Relaxed crystal structures

MnCoGe4 (I4/m), relaxed in r2SCAN:
{"group": "I4/m", "cell": {"a": 5.869, "c": 10.531}, "sites": [["Mn", "2a", 0, 0, 0], ["Mn", "2b", 0, 0, 0.5], ["Co", "4e", 0, 0, 0.2389], ["Ge", "16i", 0.1496, 0.3409, 0.3634]]}

CuMnS4 (P21/c), relaxed in r2SCAN:
{"group": "P2_1/c", "cell": {"a": 5.876, "b": 5.91, "c": 5.925, "beta": 89.7}, "sites": [["Mn", "2a", 0, 0, 0], ["Cu", "2d", 0.5, 0, 0.5], ["S", "4e", 0.4032, 0.3975, 0.3985], ["S", "4e", 0.1071, 0.5981, 0.9025]]}

ScMnAu4 (P4/mmm), relaxed in r2SCAN:
{"group": "P4/mmm", "cell": {"a": 3.497, "c": 8.646}, "sites": [["Mn", "1a", 0, 0, 0], ["Sc", "1d", 0.5, 0.5, 0.5], ["Au", "2h", 0.5, 0.5, 0.1597], ["Au", "2g", 0, 0, 0.3319]]}

MnPd4Ag (P4/mmm), relaxed in r2SCAN:
{"group": "P4/mmm", "cell": {"a": 3.94, "c": 11.789}, "sites": [["Ag", "1a", 0, 0, 0], ["Ag", "1c", 0.5, 0.5, 0], ["Pd", "4i", 0, 0.5, 0.1746], ["Mn", "2g", 0, 0, 0.3366], ["Pd", "2h", 0.5, 0.5, 0.337], ["Pd", "2e", 0, 0.5, 0.5]]}

MnPd4Te (I4/mmm), relaxed in r2SCAN:
{"group": "I4/mmm", "cell": {"a": 3.978, "c": 27.288}, "sites": [["Pd", "4c", 0, 0.5, 0], ["Mn", "4e", 0, 0, 0.0678], ["Pd", "4e", 0, 0, 0.4299], ["Pd", "8g", 0, 0.5, 0.1411], ["Te", "4e", 0, 0, 0.2041]]}

MnPt4Ag (P4/mmm), relaxed in r2SCAN:
{"group": "P4/mmm", "cell": {"a": 3.927, "c": 11.957}, "sites": [["Ag", "1a", 0, 0, 0], ["Ag", "1c", 0.5, 0.5, 0], ["Pt", "4i", 0, 0.5, 0.1778], ["Mn", "2g", 0, 0, 0.3351], ["Pt", "2h", 0.5, 0.5, 0.339], ["Pt", "2e", 0, 0.5, 0.5]]}

MnPd4Ag (P4/mmm), relaxed in PBEsol:
{"group": "P4/mmm", "cell": {"a": 3.898, "c": 11.621}, "sites": [["Ag", "1a", 0, 0, 0], ["Ag", "1c", 0.5, 0.5, 0], ["Pd", "4i", 0, 0.5, 0.1755], ["Mn", "2g", 0, 0, 0.336], ["Pd", "2h", 0.5, 0.5, 0.3377], ["Pd", "2e", 0, 0.5, 0.5]]}

MnPd4H (Cmmm), relaxed in r2SCAN:
{"group": "Cmmm", "cell": {"a": 3.93, "b": 19.871, "c": 3.953}, "sites": [["Pd", "2d", 0, 0, 0.5], ["Pd", "2b", 0.5, 0, 0], ["Mn", "4i", 0, 0.0971, 0], ["Pd", "4j", 0, 0.4028, 0.5], ["Pd", "4j", 0, 0.1979, 0.5], ["Pd", "4i", 0, 0.3032, 0], ["H", "4j", 0, 0.3074, 0.5]]}

MnPd4B (Cmmm), relaxed in r2SCAN:
{"group": "Cmmm", "cell": {"a": 4.173, "b": 19.552, "c": 4.18}, "sites": [["Pd", "2d", 0, 0, 0.5], ["Pd", "2b", 0.5, 0, 0], ["Mn", "4i", 0, 0.0916, 0], ["Pd", "4j", 0, 0.4103, 0.5], ["Pd", "4j", 0, 0.1997, 0.5], ["Pd", "4i", 0, 0.3116, 0], ["B", "4j", 0, 0.3092, 0.5]]}

MnPd4H (Amm2), relaxed in r2SCAN:
{"group": "Amm2", "cell": {"a": 3.955, "b": 3.939, "c": 19.83}, "sites": [["Pd", "2b", 0.5, 0, -0.0002], ["Pd", "2a", 0, 0, 0.5], ["Mn", "2a", 0, 0, 0.101], ["Mn", "2a", 0, 0, 0.8989], ["Pd", "2b", 0.5, 0, 0.3998], ["Pd", "2b", 0.5, 0, 0.6], ["Pd", "2b", 0.5, 0, 0.1969], ["Pd", "2b", 0.5, 0, 0.7993], ["Pd", "2a", 0, 0, 0.2992], ["Pd", "2a", 0, 0, 0.6966], ["H", "2b", 0.5, 0, 0.3023], ["H", "2b", 0.5, 0, 0.4998]]}

MnPd4H (C222), relaxed in r2SCAN:
{"group": "C222", "cell": {"a": 3.96, "b": 19.967, "c": 3.954}, "sites": [["Pd", "2d", 0, 0, 0.5], ["Pd", "2b", 0, 0.5, 0], ["Mn", "4g", 0, 0.0951, 0], ["Pd", "4h", 0, 0.4039, 0.5], ["Pd", "4h", 0, 0.1929, 0.5], ["Pd", "4g", 0, 0.3071, 0], ["H", "4k", 0.25, 0.25, 0.2577]]}

MnPd4H (P4/mmm), relaxed in r2SCAN:
{"group": "P4/mmm", "cell": {"a": 3.953, "c": 19.774}, "sites": [["Pd", "2f", 0, 0.5, 0], ["Mn", "2g", 0, 0, 0.0965], ["Pd", "2h", 0.5, 0.5, 0.0976], ["Pd", "4i", 0, 0.5, 0.1973], ["H", "2h", 0.5, 0.5, 0.1991], ["Mn", "2g", 0, 0, 0.2983], ["Pd", "2h", 0.5, 0.5, 0.2976], ["Pd", "4i", 0, 0.5, 0.3975], ["H", "2h", 0.5, 0.5, 0.4006], ["Pd", "1b", 0, 0, 0.5], ["Pd", "1d", 0.5, 0.5, 0.5]]}
